Relaxed surfaces of Al5LiSb5I (Pmn21)

Miller indices refer to the conventional cell with roughly a = 4.4 Å, b = 52.7 Å, c = 6.2 Å. A slab's termination, or an adsorbate's site, needn't be the most stable one. Unless it was free, the lattice is the bulk crystal's, which may come from another functional.

A (112) slab (100 Al, 20 I, 20 Li and 100 Sb atoms), relaxed in r2SCAN+rVV10 with the first 84 atoms held:
240
Lattice="10.6816 0 0 3.5574 52.8536 0 0 0 26.662" pbc="T T F"
Sb 8.121 3.25 11.227
Al 10.79 3.25 11.225
Sb 4.493 32.057 11.247
Al 7.107 32.385 11.183
Sb 8.122 7.593 11.435
Al 10.79 7.594 11.432
Sb 8.122 11.936 11.642
Al 10.79 11.936 11.639
Sb 4.558 36.496 11.551
Al 7.228 36.502 11.551
Sb 8.12 16.282 11.847
Al 10.79 16.277 11.847
Sb 4.56 40.843 11.76
Al 7.228 40.843 11.757
Al 10.669 20.41 11.872
I 7.873 25.292 11.928
Sb 8.055 20.731 11.967
Li 10.581 25.155 11.974
Sb 4.559 45.186 11.968
Al 7.228 45.185 11.965
I 7.923 29.883 12.217
Sb 4.559 49.529 12.175
Al 7.228 49.529 12.172
Li 10.672 29.842 12.327
Sb 1.002 1.019 12.382
Al 3.67 1.018 12.379
Sb 1.002 5.362 12.589
Al 3.67 5.362 12.586
Al 10.807 34.238 12.727
Sb 8.135 34.275 12.727
Sb 1.002 9.705 12.797
Al 3.671 9.705 12.794
Sb 8.123 38.612 12.916
Al 10.791 38.61 12.914
Sb 1.003 14.047 13.005
Al 3.672 14.049 13.003
I 11.485 22.802 13.14
Sb 8.122 42.954 13.122
Al 10.79 42.954 13.119
Al 3.687 18.418 13.233
Sb 11.698 18.382 13.23
Li 3.552 22.832 13.253
I 11.435 27.401 13.289
Li 3.461 27.533 13.348
Sb 8.122 47.297 13.329
Al 10.79 47.297 13.326
Sb 8.121 51.64 13.536
Al 10.79 51.641 13.533
Sb 4.564 3.13 13.743
Al 7.232 3.13 13.741
Al 3.549 32.265 13.699
Sb 11.617 31.937 13.763
Al 7.233 7.474 13.948
Sb 4.564 7.473 13.951
Al 3.671 36.382 14.067
Sb 11.682 36.376 14.067
Sb 4.564 11.816 14.158
Al 7.233 11.816 14.155
Al 3.67 40.722 14.273
Sb 11.684 40.723 14.276
Sb 4.563 16.162 14.363
Al 7.233 16.157 14.363
Al 7.112 20.29 14.388
I 4.316 25.172 14.444
Sb 4.497 20.611 14.483
Li 7.023 25.035 14.49
Al 3.67 45.065 14.481
Sb 11.684 45.066 14.483
I 4.365 29.763 14.733
Al 3.67 49.409 14.688
Sb 11.684 49.409 14.69
Li 7.115 29.722 14.843
Al 0.113 0.898 14.895
Sb 8.126 0.898 14.898
Sb 8.126 5.242 15.105
Al 10.795 5.241 15.102
Al 7.249 34.118 15.243
Sb 4.578 34.155 15.243
Sb 8.126 9.585 15.313
Al 10.795 9.585 15.31
Sb 4.565 38.492 15.432
Al 7.234 38.49 15.43
Sb 8.127 13.927 15.521
Al 10.796 13.929 15.519
I 4.107 30.588 6.899
Sb 11.64 50.513 7.015
Sb 7.944 0.571 7.168
Li 6.575 29.952 7.35
Sb 7.925 6.324 7.447
Sb 4.417 35.283 7.516
Sb 7.919 9.251 7.604
Sb 4.405 38.255 7.652
Sb 4.225 42.754 7.813
Sb 7.921 14.972 7.877
I 7.618 22.987 7.865
Al 14.029 49.808 7.857
Al 10.321 1.215 7.976
Sb 7.988 17.894 7.977
Sb 4.226 47.318 8.048
I 7.728 27.648 8.072
Al 10.328 5.705 8.197
Al 6.815 34.645 8.236
Al 3.702 3.45 8.315
Al 3.853 12.056 8.339
Li 10.136 23.142 8.312
Al 10.314 9.85 8.422
Al 6.797 38.836 8.443
Sb 4.672 51.958 8.519
Sb 0.92 3.424 8.625
Al 10.296 14.214 8.618
Li 10.268 27.793 8.633
Sb 7.806 32.221 8.555
Al 6.562 43.204 8.561
Al 10.406 18.38 8.77
Al 6.704 47.649 8.768
Sb 1.147 7.738 8.888
Sb 8.231 36.705 8.977
Sb 0.986 12.019 9.059
Sb 8.046 41.05 9.115
Al 10.262 32.593 9.246
Al 7.187 51.968 9.155
Sb 1.143 16.269 9.287
Sb 11.369 20.795 9.268
I 11.432 25.4 9.255
Sb 7.969 45.356 9.312
Li 3.691 30.136 9.45
Al 10.917 49.79 9.507
Al 3.69 7.729 9.594
I 11.405 30.183 9.564
Al 10.736 36.645 9.597
Sb 8.208 49.62 9.61
Li 3.404 25.283 9.709
Al 10.593 40.988 9.73
Al 7.333 1.111 9.785
Sb 4.638 1.375 9.84
Al 3.136 20.361 9.949
Al 10.563 45.353 9.867
Sb 4.615 5.342 10.036
Al 7.314 5.532 9.995
Al 3.66 16.204 9.977
Al 3.953 34.402 10.069
Al 7.262 9.78 10.217
Sb 11.874 34.385 10.178
Sb 4.572 10.058 10.252
Al 3.907 38.719 10.284
Sb 4.593 13.861 10.436
Al 7.27 14.212 10.435
Sb 11.876 38.818 10.389
Al 3.872 43.071 10.407
I 4.284 22.745 10.48
Li 7.283 22.932 10.482
Al 7.484 18.508 10.596
Sb 11.786 43.144 10.57
Sb 4.734 18.478 10.685
I 4.251 27.635 10.656
Li 7.006 27.618 10.711
Al 3.73 47.412 10.733
Sb 11.705 47.528 10.741
Al 3.653 51.771 11.078
Sb 11.665 51.781 11.064
Al 7.178 42.807 15.617
I 7.868 22.627 15.689
Sb 4.522 42.841 15.654
Sb 8.084 18.262 15.799
Al 10.769 18.315 15.773
Li 10.629 22.827 15.754
I 7.931 27.281 15.813
Sb 4.609 47.173 15.821
Al 7.303 47.338 15.889
Sb 4.629 51.493 15.988
Li 10.684 27.449 16.052
Sb 8.25 31.82 16.093
Sb 1.066 3.028 16.194
Al 7.325 51.424 16.154
Al 3.761 3.05 16.36
Sb 1.029 7.335 16.43
Al 10.911 32.213 16.356
Sb 8.226 36.232 16.495
Al 3.708 7.16 16.553
Sb 1.037 11.714 16.636
Al 10.943 36.233 16.72
Sb 8.21 40.642 16.706
Al 3.724 11.875 16.756
Sb 1.12 16.034 16.77
Sb 8.282 44.971 16.77
Sb 11.647 20.575 16.899
Al 10.921 40.588 16.897
Al 3.832 16.107 17.007
Al 3.611 20.12 16.993
I 11.434 25.028 17.009
Li 3.443 24.956 17.161
Al 11.025 44.918 17.157
Al 10.738 49.277 17.231
Sb 4.754 9.482 17.27
I 11.582 29.748 17.341
Sb 4.575 0.757 17.364
Sb 8.061 49.257 17.483
Al 7.222 0.769 17.564
Al 7.172 5.083 17.644
Li 3.72 29.71 17.663
Al 3.669 34.039 17.844
Sb 4.501 5.058 17.888
Al 6.483 32.034 17.949
Al 13.608 52.309 17.865
Al 10.047 2.053 17.991
Al 7.314 9.452 17.986
Sb 11.671 34.041 18.032
Al 7.166 13.828 18.06
Al 3.586 38.378 18.08
Sb 11.604 38.363 18.113
Al 3.3 46.516 18.059
Al 3.546 42.62 18.198
Al 10.028 8.14 18.33
Sb 4.496 13.871 18.259
I 4.195 22.494 18.266
Li 6.976 26.475 18.303
Al 10.027 10.735 18.446
Al 7.131 18.168 18.421
I 4.407 27.153 18.414
Al 6.502 37.05 18.357
Sb 11.58 42.674 18.389
Al 6.32 44.937 18.411
Sb 4.454 18.184 18.535
Al 6.5 39.631 18.471
Al 10.04 16.736 18.6
Li 6.842 22.361 18.56
Sb 11.524 47.097 18.599
Al 10.105 19.329 18.674
Sb 11.446 51.315 18.819
Li 9.847 22.322 18.926
Sb 7.889 2.916 19.062
Sb 7.851 7.132 19.246
Sb 4.445 31.889 19.299
Sb 4.348 36.124 19.367
Sb 7.847 11.64 19.464
I 8.178 24.457 19.557
Sb 4.364 40.512 19.588
Sb 7.872 15.861 19.656
Sb 4.266 44.787 19.836
Sb 8.065 20.222 19.916

A (051) slab (80 Al, 16 I, 16 Li and 80 Sb atoms), relaxed in r2SCAN+rVV10 with the first 74 atoms held:
192
Lattice="8.7177 0 0 0 61.1525 0 0 0 24.7125" pbc="T T F"
Al 0 9.181 10.364
Al 4.359 9.181 10.364
Sb 0 11.838 10.597
Sb 4.359 11.838 10.597
Sb 2.179 30.032 10.554
Sb 6.538 30.032 10.554
Al 0 45.333 10.677
Al 4.359 45.333 10.677
Sb 0 47.99 10.915
Sb 4.359 47.99 10.915
Al 2.179 1.991 10.989
Al 6.538 1.991 10.989
I 0 22.509 11.013
I 4.359 22.509 11.013
Li 0 19.777 11.08
Li 4.359 19.777 11.08
Sb 2.179 4.649 11.227
Sb 6.538 4.649 11.227
Al 2.179 38.145 11.307
Al 6.538 38.145 11.307
Sb 2.179 40.803 11.542
Sb 6.538 40.803 11.542
Al 0 31.042 11.639
Al 4.359 31.042 11.639
Al 0 55.955 11.617
Al 4.359 55.955 11.617
Al 2.179 12.612 11.931
Al 6.538 12.612 11.931
Sb 0 58.613 11.854
Sb 4.359 58.613 11.854
Sb 2.179 15.276 12.192
Sb 6.538 15.276 12.192
Sb 0 33.633 12.186
Sb 4.359 33.633 12.186
Al 2.179 48.767 12.244
Al 6.538 48.767 12.244
Li 2.179 23.205 12.469
Li 6.538 23.205 12.469
Sb 2.179 51.425 12.482
Sb 6.538 51.425 12.482
Al 0 5.426 12.557
Al 4.359 5.426 12.557
I 2.179 25.941 12.581
I 6.538 25.941 12.581
Sb 0 8.082 12.795
Sb 4.359 8.082 12.795
Al 0 41.579 12.871
Al 4.359 41.579 12.871
Sb 0 44.236 13.109
Sb 4.359 44.236 13.109
Al 2.179 59.39 13.184
Al 6.538 59.39 13.184
Sb 2.179 0.895 13.422
Sb 6.538 0.895 13.422
Al 0 16.087 13.507
Al 4.359 16.087 13.507
Al 2.179 34.381 13.538
Al 6.538 34.381 13.538
Sb 0 18.737 13.582
Sb 4.359 18.737 13.582
Sb 2.179 37.045 13.736
Sb 6.538 37.045 13.736
Al 0 52.201 13.811
Al 4.359 52.201 13.811
Li 0 26.869 13.901
Li 4.359 26.869 13.901
Sb 0 54.859 14.049
Sb 4.359 54.859 14.049
Al 2.179 8.86 14.124
Al 6.538 8.86 14.124
I 0 29.639 14.094
I 4.359 29.639 14.094
Sb 2.179 11.518 14.364
Sb 6.538 11.518 14.364
I 2.183 22.849 6.834
I 6.526 22.84 6.842
Sb 0.046 5.329 7.264
Sb 4.308 5.319 7.28
Li 8.71 24.337 7.28
Li 4.357 24.361 7.312
Sb 0.002 41.426 7.448
Sb 2.183 47.528 7.415
Sb 6.535 47.524 7.413
Sb 4.357 41.408 7.451
Sb 6.51 59.098 7.842
Sb 2.211 59.11 7.869
Al 7.816 3.062 8.048
Al 5.244 3.045 8.062
Sb 4.391 15.834 8.122
Sb 8.694 15.822 8.097
Sb 2.209 34.338 8.188
Sb 6.512 34.334 8.172
Al 2.185 42.677 8.277
Al 6.533 42.67 8.283
Al 4.361 48.87 8.423
Al 8.716 48.858 8.418
Sb 0 51.576 8.417
Sb 4.359 51.59 8.436
I 0 26.645 8.53
I 4.359 26.639 8.623
Al 1.305 56.856 8.732
Al 7.419 56.852 8.723
Al 6.54 5.959 8.801
Sb 6.549 8.61 8.825
Al 0.88 13.494 8.795
Al 3.472 13.514 8.805
Al 2.175 5.999 8.852
Sb 2.172 8.64 8.853
Li 6.537 21.748 9.203
Li 2.181 21.806 9.214
Al 1.328 32.104 9.179
Al 7.392 32.107 9.181
Sb 2.18 45.168 9.163
Sb 6.538 45.164 9.163
Al 4.374 59.63 9.324
Al 8.706 59.692 9.263
Al 6.553 16.039 9.629
Al 2.169 16.14 9.605
I 2.172 19.041 9.636
I 6.548 19 9.643
Al 8.714 34.798 9.63
Sb 0.025 1.192 9.709
Sb 4.334 1.158 9.707
Al 4.367 34.711 9.69
Al 4.362 40.218 9.784
Al 8.716 40.247 9.784
Al 2.168 52.216 9.826
Al 6.55 52.221 9.822
Sb 4.364 37.542 9.895
Sb 8.713 37.575 9.888
Li 2.146 27.195 10.024
Li 6.573 27.192 10.026
Sb 2.204 54.976 10.369
Sb 6.514 54.978 10.367
Al 2.128 44.902 14.542
Al 6.59 44.91 14.542
Al 4.403 1.482 14.833
Al 8.665 1.636 14.841
Sb 2.18 47.658 14.76
Sb 6.537 47.67 14.767
Sb 4.356 4.157 14.99
Al 2.235 19.149 15.038
Al 6.483 19.148 15.038
Sb 8.713 4.406 15.1
Al -0.001 12.624 15.14
I 2.165 22.066 15.065
I 6.527 22.07 15.064
Al 0.045 37.548 15.165
Al 4.306 37.704 15.17
Sb 8.714 40.244 15.213
Li 6.545 30.766 15.301
Sb 4.361 40.502 15.365
Al 2.178 55.476 15.437
Li 2.174 30.328 15.508
Al 0.006 48.946 15.477
Al 4.353 48.945 15.476
Al 6.54 55.302 15.458
Sb 6.543 57.973 15.66
Al 2.302 5.603 15.754
Al 6.407 5.605 15.762
Sb 4.37 14.522 15.786
Sb 2.184 58.237 15.755
Sb 2.189 33.026 15.89
Li 4.337 23.592 15.973
Li 8.698 23.597 15.968
Al 2.046 41.664 16.028
Al 6.669 41.673 16.021
Sb 0.004 15.116 16.079
Sb 6.543 33.421 16.08
Al 4.356 11.711 16.171
I 0.047 26.105 16.446
I 4.393 26.102 16.443
Al 2.177 53.025 16.444
Al 8.592 59.414 16.428
Sb 0.027 51.371 16.513
Sb 4.33 51.371 16.506
Al 6.539 52.898 16.473
Al 4.493 59.391 16.462
Sb 2.887 7.989 16.645
Sb 5.821 7.992 16.647
Al 2.463 16.108 16.603
Al 6.267 16.11 16.613
Al 4.197 34.547 16.642
Al 0.176 34.528 16.659
Sb 1.466 44.013 17.022
Sb 7.252 44.018 17.023
Sb 5.077 0.618 17.339
Sb 8.008 0.639 17.315
Sb 2.904 18.494 17.586
Sb 5.817 18.498 17.587
Sb 0.726 36.869 17.694
Sb 3.643 36.891 17.672

A (051) slab (80 Al, 16 I, 16 Li and 80 Sb atoms), relaxed in r2SCAN+rVV10 with the first 74 atoms held:
192
Lattice="8.7177 0 0 0 61.1525 0 0 0 24.7125" pbc="T T F"
Al 0 9.181 10.364
Al 4.359 9.181 10.364
Sb 0 11.838 10.597
Sb 4.359 11.838 10.597
Sb 2.179 30.032 10.554
Sb 6.538 30.032 10.554
Al 0 45.333 10.677
Al 4.359 45.333 10.677
Sb 0 47.99 10.915
Sb 4.359 47.99 10.915
Al 2.179 1.991 10.989
Al 6.538 1.991 10.989
I 0 22.509 11.013
I 4.359 22.509 11.013
Li 0 19.777 11.08
Li 4.359 19.777 11.08
Sb 2.179 4.649 11.227
Sb 6.538 4.649 11.227
Al 2.179 38.145 11.307
Al 6.538 38.145 11.307
Sb 2.179 40.803 11.542
Sb 6.538 40.803 11.542
Al 0 31.042 11.639
Al 4.359 31.042 11.639
Al 0 55.955 11.617
Al 4.359 55.955 11.617
Al 2.179 12.612 11.931
Al 6.538 12.612 11.931
Sb 0 58.613 11.854
Sb 4.359 58.613 11.854
Sb 2.179 15.276 12.192
Sb 6.538 15.276 12.192
Sb 0 33.633 12.186
Sb 4.359 33.633 12.186
Al 2.179 48.767 12.244
Al 6.538 48.767 12.244
Li 2.179 23.205 12.469
Li 6.538 23.205 12.469
Sb 2.179 51.425 12.482
Sb 6.538 51.425 12.482
Al 0 5.426 12.557
Al 4.359 5.426 12.557
I 2.179 25.941 12.581
I 6.538 25.941 12.581
Sb 0 8.082 12.795
Sb 4.359 8.082 12.795
Al 0 41.579 12.871
Al 4.359 41.579 12.871
Sb 0 44.236 13.109
Sb 4.359 44.236 13.109
Al 2.179 59.39 13.184
Al 6.538 59.39 13.184
Sb 2.179 0.895 13.422
Sb 6.538 0.895 13.422
Al 0 16.087 13.507
Al 4.359 16.087 13.507
Al 2.179 34.381 13.538
Al 6.538 34.381 13.538
Sb 0 18.737 13.582
Sb 4.359 18.737 13.582
Sb 2.179 37.045 13.736
Sb 6.538 37.045 13.736
Al 0 52.201 13.811
Al 4.359 52.201 13.811
Li 0 26.869 13.901
Li 4.359 26.869 13.901
Sb 0 54.859 14.049
Sb 4.359 54.859 14.049
Al 2.179 8.86 14.124
Al 6.538 8.86 14.124
I 0 29.639 14.094
I 4.359 29.639 14.094
Sb 2.179 11.518 14.364
Sb 6.538 11.518 14.364
I 2.186 22.845 6.828
I 6.53 22.836 6.836
Sb 0.032 5.358 7.266
Sb 4.317 5.351 7.281
Li 8.714 24.336 7.272
Li 4.361 24.359 7.303
Sb 4.358 41.44 7.318
Sb 0.002 41.457 7.315
Sb 2.183 47.525 7.401
Sb 6.535 47.523 7.4
Sb 6.507 59.097 7.833
Sb 2.212 59.108 7.857
Al 5.232 3.091 8.093
Al 7.819 3.107 8.08
Sb 4.389 15.837 8.115
Sb 8.69 15.827 8.09
Sb 6.507 34.311 8.144
Al 2.185 42.728 8.136
Al 6.533 42.724 8.138
Sb 2.212 34.312 8.159
Al 4.36 48.865 8.42
Al 8.717 48.854 8.416
Sb 0 51.571 8.418
Sb 4.359 51.583 8.437
I 0 26.64 8.529
I 4.359 26.633 8.62
Al 7.421 56.85 8.711
Al 1.303 56.854 8.717
Al 2.17 5.926 8.816
Al 6.537 5.973 8.758
Al 0.877 13.501 8.802
Al 3.47 13.522 8.818
Sb 2.175 8.591 8.95
Sb 6.546 8.63 8.928
Sb 2.179 45.169 9.149
Sb 6.538 45.167 9.148
Li 2.181 21.81 9.212
Li 6.537 21.751 9.201
Al 1.327 32.085 9.156
Al 7.389 32.089 9.156
Al 4.372 59.631 9.321
Al 8.706 59.691 9.256
Al 6.55 16.039 9.626
Al 2.167 16.143 9.601
I 2.172 19.045 9.635
I 6.548 19.004 9.643
Al 8.713 34.781 9.602
Al 4.366 40.212 9.642
Al 8.712 40.237 9.64
Sb 0.022 1.194 9.703
Sb 4.336 1.161 9.703
Al 4.366 34.687 9.669
Al 2.168 52.222 9.829
Al 6.55 52.226 9.825
Sb 4.363 37.537 9.884
Sb 8.713 37.565 9.887
Li 2.146 27.196 10.022
Li 6.571 27.192 10.024
Sb 2.205 54.978 10.361
Sb 6.513 54.979 10.359
Al 2.128 44.917 14.541
Al 6.591 44.926 14.54
Al 4.403 1.483 14.835
Al 8.664 1.638 14.843
Sb 2.181 47.679 14.767
Sb 6.538 47.692 14.775
Sb 4.357 4.163 14.995
Al 2.235 19.157 15.038
Al 6.483 19.156 15.038
Sb 8.714 4.411 15.105
I 2.175 22.072 15.066
I 6.536 22.075 15.065
Al 8.717 12.626 15.163
Al 0.045 37.566 15.163
Al 4.305 37.723 15.169
Sb 8.713 40.257 15.226
Li 6.545 30.765 15.305
Sb 4.36 40.516 15.373
Al 2.179 55.488 15.44
Li 2.174 30.33 15.508
Al 0.007 48.972 15.48
Al 4.352 48.972 15.473
Al 6.539 55.312 15.462
Sb 6.543 57.982 15.666
Al 2.303 5.613 15.753
Al 6.408 5.614 15.76
Sb 4.368 14.548 15.808
Sb 2.183 58.247 15.76
Sb 2.19 33.028 15.894
Li 4.354 23.599 15.973
Li 8.715 23.602 15.97
Al 2.046 41.671 16.042
Al 6.668 41.681 16.033
Al 4.355 11.755 16.113
Sb 0.003 15.126 16.086
Sb 6.543 33.419 16.079
I 0.001 26.109 16.448
I 4.347 26.108 16.446
Al 8.591 59.425 16.435
Sb 0.029 51.391 16.521
Sb 4.329 51.39 16.516
Al 6.538 52.917 16.49
Al 2.178 53.047 16.459
Al 4.494 59.404 16.465
Sb 2.888 8.001 16.649
Sb 5.822 8.001 16.649
Al 2.456 16.131 16.617
Al 6.27 16.134 16.623
Al 4.197 34.555 16.638
Al 0.177 34.535 16.656
Sb 1.466 44.03 17.021
Sb 7.251 44.034 17.02
Sb 5.076 0.63 17.346
Sb 8.009 0.651 17.321
Sb 2.904 18.517 17.594
Sb 5.816 18.521 17.595
Sb 0.727 36.877 17.691
Sb 3.642 36.9 17.669

A (102) slab (100 Al, 20 I, 20 Li and 100 Sb atoms), relaxed in r2SCAN+rVV10 with the first 75 atoms held:
240
Lattice="10.6816 0 0 0 52.7936 0 0 0 26.7825" pbc="T T F"
I 0.753 27.482 11.829
I 0.803 22.882 11.9
Li 3.461 27.617 11.882
Li 3.552 22.918 12.011
Al 3.549 32.361 12.007
Sb 0.935 32.036 12.086
Sb 1.002 1.087 12.18
Al 3.67 1.087 12.178
Sb 1.002 5.435 12.18
Al 3.67 5.435 12.178
Sb 1.002 9.784 12.181
Al 3.671 9.783 12.178
Sb 1.003 14.13 12.182
Al 3.672 14.132 12.18
Sb 1.016 18.472 12.2
Al 3.687 18.508 12.202
Sb 1.001 36.485 12.178
Al 3.671 36.491 12.178
Sb 1.002 40.837 12.181
Al 3.67 40.836 12.178
Sb 1.002 45.185 12.18
Al 3.67 45.184 12.178
Sb 1.002 49.533 12.18
Al 3.67 49.532 12.178
Li 7.023 25.176 13.142
I 4.316 25.311 13.089
I 4.365 29.911 13.159
Al 7.112 20.432 13.266
Sb 4.497 20.757 13.346
Li 7.115 29.876 13.27
Sb 4.564 3.261 13.44
Al 7.232 3.261 13.437
Sb 4.564 7.609 13.44
Al 7.233 7.61 13.437
Sb 4.564 11.957 13.44
Al 7.233 11.957 13.437
Sb 4.563 16.308 13.438
Al 7.233 16.303 13.437
Sb 4.565 38.663 13.442
Al 7.234 38.661 13.439
Sb 4.564 43.01 13.44
Al 7.233 43.011 13.437
Sb 4.564 47.358 13.44
Al 7.233 47.359 13.437
Sb 4.564 51.706 13.44
Al 7.232 51.707 13.437
Sb 4.578 34.322 13.46
Al 7.249 34.286 13.461
I 7.878 27.482 14.348
I 7.928 22.882 14.419
Li 10.586 27.617 14.401
Li 10.677 22.918 14.53
Al 10.674 32.361 14.526
Sb 8.059 32.036 14.605
Al 0.113 1.087 14.696
Sb 8.126 1.087 14.699
Al 0.113 5.435 14.696
Sb 8.126 5.435 14.699
Al 0.113 9.783 14.697
Sb 8.126 9.784 14.699
Al 0.114 14.132 14.699
Sb 8.127 14.13 14.701
Al 0.13 18.508 14.72
Sb 8.14 18.472 14.719
Al 0.113 36.491 14.697
Sb 8.125 36.485 14.697
Al 0.113 40.836 14.696
Sb 8.126 40.837 14.699
Al 0.113 45.184 14.697
Sb 8.126 45.185 14.699
Al 0.113 49.532 14.696
Sb 8.126 49.533 14.699
I 0.758 25.311 15.608
Li 3.466 25.176 15.661
I 0.808 29.911 15.678
Sb 7.715 1.102 6.765
Sb 7.949 6.111 6.951
Sb 7.918 9.051 6.971
Sb 7.924 14.801 7.001
Sb 8.025 17.71 6.991
Sb 8.072 37.227 6.986
Sb 7.933 40.139 7
Sb 7.92 45.911 6.974
Sb 7.949 48.849 6.953
Al 10.069 1.086 7.583
Al 3.905 11.91 7.556
Al 3.902 43.058 7.566
Al 10.351 5.561 7.751
Al 10.29 9.732 7.783
Al 10.292 14.058 7.797
Al 10.42 18.289 7.843
Al 10.297 40.886 7.801
Al 10.292 45.224 7.784
Al 10.351 49.398 7.752
I 0.528 24.996 7.862
I 0.496 29.673 7.898
Al 10.464 36.617 7.881
Sb 0.59 20.788 8.143
Sb 0.693 34.159 8.176
Sb 0.828 3.242 8.293
Sb 1.017 11.905 8.31
Sb 1.015 43.05 8.311
Sb 0.825 51.72 8.293
Sb 1.096 7.642 8.404
Sb 1.103 16.162 8.419
Li 3.011 25.17 8.4
Li 3.016 29.803 8.364
Sb 1.109 38.787 8.422
Sb 1.097 47.318 8.404
Al 3.398 3.263 8.854
Al 2.997 20.224 8.851
Al 3.169 34.489 8.907
Al 3.395 51.707 8.852
Al 3.634 7.693 9.017
Al 3.635 47.276 9.019
Al 3.628 16.12 9.068
Al 3.633 38.853 9.059
I 4.258 22.702 9.187
I 4.319 27.481 9.175
Al 7.393 1.087 9.366
Sb 4.279 32.11 9.408
Al 7.411 5.481 9.547
Li 6.982 27.679 9.511
Al 7.35 36.675 9.515
Al 7.41 49.484 9.547
Sb 4.634 1.087 9.602
Sb 4.688 5.396 9.622
Al 7.257 9.682 9.552
Sb 4.576 10.006 9.609
Sb 4.589 13.827 9.62
Al 7.264 14.149 9.576
Al 7.447 18.37 9.552
Li 7.053 22.889 9.569
Sb 4.647 36.517 9.629
Al 7.269 40.812 9.572
Sb 4.595 41.145 9.619
Sb 4.578 44.964 9.61
Al 7.259 45.28 9.555
Sb 4.686 49.575 9.622
Sb 4.693 18.441 9.653
Al 6.734 32.525 10.091
Li 10.623 25.215 10.409
I 7.829 25.318 10.494
Li 0.165 29.899 10.492
I 7.872 30.107 10.541
Sb 8.078 3.237 10.847
Sb 8.127 11.924 10.817
Al 10.648 20.456 10.772
Sb 8.029 20.684 10.753
Sb 8.131 43.039 10.818
Sb 8.078 51.729 10.845
Al 0.113 11.939 10.887
Al 0.225 34.281 10.851
Sb 8.194 34.493 10.891
Al 0.117 43.027 10.889
Al 0.06 3.257 10.964
Al 0.091 7.612 10.975
Sb 8.11 7.608 10.958
Al 0.083 16.284 10.97
Sb 8.097 16.251 10.967
Al 0.1 38.684 10.97
Sb 8.117 38.72 10.976
Al 0.091 47.356 10.976
Sb 8.11 47.358 10.959
Al 0.059 51.71 10.964
Sb 1.158 16.32 15.85
Al 3.754 20.323 15.801
Sb 1.089 20.734 15.785
Li 3.532 29.832 15.808
Sb 1.183 38.649 15.848
Sb 1.078 3.283 15.894
Sb 1.09 7.588 15.883
Sb 1.077 11.992 15.91
Sb 1.08 42.975 15.911
Sb 1.088 47.379 15.886
Sb 1.079 51.685 15.894
Al 3.794 11.963 16.046
Sb 1.08 34.312 15.971
Al 3.798 34.443 16.007
Al 3.797 43.003 16.046
Al 3.789 3.27 16.059
Al 3.801 7.589 16.06
Al 3.914 16.298 16.119
Al 3.96 38.675 16.117
Al 3.798 47.391 16.059
Al 3.79 51.703 16.059
I 4.471 27.478 16.88
Sb 4.684 32.051 16.874
I 4.459 22.817 16.976
Li 7.3 27.613 17.088
Al 7.166 5.41 17.235
Al 7.127 14.026 17.24
Al 7.327 32.463 17.159
Al 7.127 40.926 17.244
Al 7.168 49.553 17.237
Al 7.13 1.086 17.313
Al 7.138 9.766 17.326
Al 7.245 18.531 17.313
Li 7.278 22.76 17.345
Al 7.183 36.471 17.255
Sb 4.494 45.188 17.349
Al 7.151 45.19 17.331
Sb 4.48 1.09 17.393
Sb 4.496 5.428 17.421
Sb 4.481 9.787 17.372
Sb 4.498 49.548 17.423
Sb 4.471 14.12 17.461
Al 9.878 16.252 17.528
Sb 4.541 18.518 17.51
Sb 4.512 36.465 17.496
Al 9.874 38.72 17.482
Sb 4.473 40.857 17.467
Al 10.024 2.391 17.695
Al 10.044 8.443 17.7
Al 10.033 11.039 17.702
Al 10.042 43.921 17.709
Al 10.044 46.519 17.705
Al 10.025 52.576 17.694
Al 10.28 20.999 17.919
Li 10.617 25.217 18.336
I 7.92 25.269 18.26
I 8.001 30.045 18.317
Al 10.519 33.818 18.293
Li 2.926 20.826 18.499
Li 0.102 30.111 18.581
Al 2.903 32.644 18.596
Sb 7.859 3.288 18.747
Sb 7.875 7.55 18.729
Sb 7.875 47.413 18.732
Sb 7.859 51.678 18.746
Sb 7.881 11.972 18.755
Sb 7.741 16.245 18.779
Sb 8.023 34.402 18.785
Sb 7.762 38.685 18.781
Sb 7.893 42.98 18.759
Sb 8.022 20.541 18.857
Li 3.29 27.618 19.235
I 0.999 22.725 19.459
I 0.745 27.581 19.575
Sb 0.976 32.403 20.156
